Relaxed surfaces of ScNiC2 (P4/nmm)

Miller indices refer to the conventional cell with roughly a = 3.4 Å, c = 7.1 Å. A slab's termination, or an adsorbate's site, needn't be the most stable one. Unless it was free, the lattice is the bulk crystal's, which may come from another functional.

A (110) slab with CO added as an adsorbate (C65Ni32OSc32), relaxed in HSE06+D4 with the first 92 atoms held:
130
Lattice="9.4656 0 0 0 14.5145 0 0 0 24.3656" pbc="T T F"
Ni 1.108 14.498 6.584
Ni 3.474 14.498 6.584
Ni 5.841 14.498 6.584
Ni 8.207 14.498 6.584
C 4.657 1.441 6.841
C 9.39 1.441 6.841
C 2.291 13.04 6.841
C 7.024 13.04 6.841
C 2.291 4.738 7.237
C 7.024 4.738 7.237
C 4.657 9.743 7.237
C 9.39 9.743 7.237
Sc 2.291 2.509 7.302
Sc 7.024 2.509 7.302
C 4.657 2.705 7.276
C 9.39 2.705 7.276
C 2.291 11.777 7.276
C 7.024 11.777 7.276
Sc 4.657 11.973 7.302
Sc 9.39 11.973 7.302
Sc 4.657 4.871 7.503
Sc 9.39 4.871 7.503
Sc 2.291 9.611 7.503
Sc 7.024 9.611 7.503
C 2.291 5.981 7.669
C 7.024 5.981 7.669
C 4.657 8.5 7.669
C 9.39 8.5 7.669
Ni 1.108 7.241 8.525
Ni 3.474 7.241 8.525
Ni 5.841 7.241 8.525
Ni 8.207 7.241 8.525
Ni 4.657 0.029 8.639
Ni 9.39 0.029 8.639
Ni 2.291 14.452 8.639
Ni 7.024 14.452 8.639
Sc 4.657 2.52 9.738
Sc 9.39 2.52 9.738
C 2.291 2.612 9.662
C 7.024 2.612 9.662
C 4.657 11.869 9.662
C 9.39 11.869 9.662
Sc 2.291 11.961 9.738
Sc 7.024 11.961 9.738
C 4.657 4.691 9.757
C 9.39 4.691 9.757
Sc 2.291 4.8 9.804
Sc 7.024 4.8 9.804
C 4.657 6.076 9.771
C 9.39 6.076 9.771
C 2.291 8.406 9.771
C 7.024 8.406 9.771
Sc 4.657 9.682 9.804
Sc 9.39 9.682 9.804
C 2.291 9.79 9.757
C 7.024 9.79 9.757
C 2.291 1.273 9.903
C 7.024 1.273 9.903
C 4.657 13.209 9.903
C 9.39 13.209 9.903
Ni 1.108 14.498 10.834
Ni 3.474 14.498 10.834
Ni 5.841 14.498 10.834
Ni 8.207 14.498 10.834
Ni 1.108 7.241 11.005
Ni 3.474 7.241 11.005
Ni 5.841 7.241 11.005
Ni 8.207 7.241 11.005
C 2.291 5.951 11.936
C 7.024 5.951 11.936
C 4.657 8.53 11.936
C 9.39 8.53 11.936
Sc 2.291 2.424 12.036
Sc 7.024 2.424 12.036
Sc 4.657 12.057 12.036
Sc 9.39 12.057 12.036
C 4.657 1.148 12.068
C 9.39 1.148 12.068
C 4.657 2.533 12.082
C 9.39 2.533 12.082
Sc 4.657 4.704 12.102
Sc 9.39 4.704 12.102
Sc 2.291 9.778 12.102
Sc 7.024 9.778 12.102
C 2.291 11.948 12.082
C 7.024 11.948 12.082
C 2.291 13.333 12.068
C 7.024 13.333 12.068
C 2.291 4.612 12.177
C 7.024 4.612 12.177
C 4.657 9.869 12.177
C 9.39 9.869 12.177
Ni 4.646 7.214 13.21
Ni 9.402 7.214 13.21
Ni 2.291 7.343 13.169
Ni 7.024 7.28 13.179
Ni 1.104 14.49 13.299
Ni 3.478 14.49 13.299
Ni 5.842 14.501 13.305
Ni 8.206 14.501 13.305
C 2.291 1.223 14.138
C 7.024 1.261 14.146
C 4.659 13.23 14.145
C 9.388 13.23 14.145
Sc 4.662 2.353 14.306
Sc 9.386 2.353 14.306
Sc 7.024 12.127 14.302
Sc 2.291 12.172 14.328
C 2.291 2.47 14.528
C 4.667 4.534 14.527
C 9.381 4.534 14.527
Sc 2.291 4.659 14.537
Sc 7.024 4.735 14.488
C 2.291 8.681 14.501
Sc 4.708 9.775 14.478
Sc 9.34 9.775 14.478
C 7.024 9.966 14.498
C 7.024 2.505 14.55
C 2.291 9.988 14.609
C 4.665 11.99 14.56
C 9.383 11.99 14.56
C 4.757 5.801 14.901
C 9.29 5.801 14.901
C 7.024 8.729 15.013
Ni 5.833 7.287 15.246
Ni 8.215 7.287 15.246
Ni 1.141 7.149 15.325
Ni 3.442 7.15 15.325
C 2.291 6.264 16.454
O 2.291 5.182 16.954
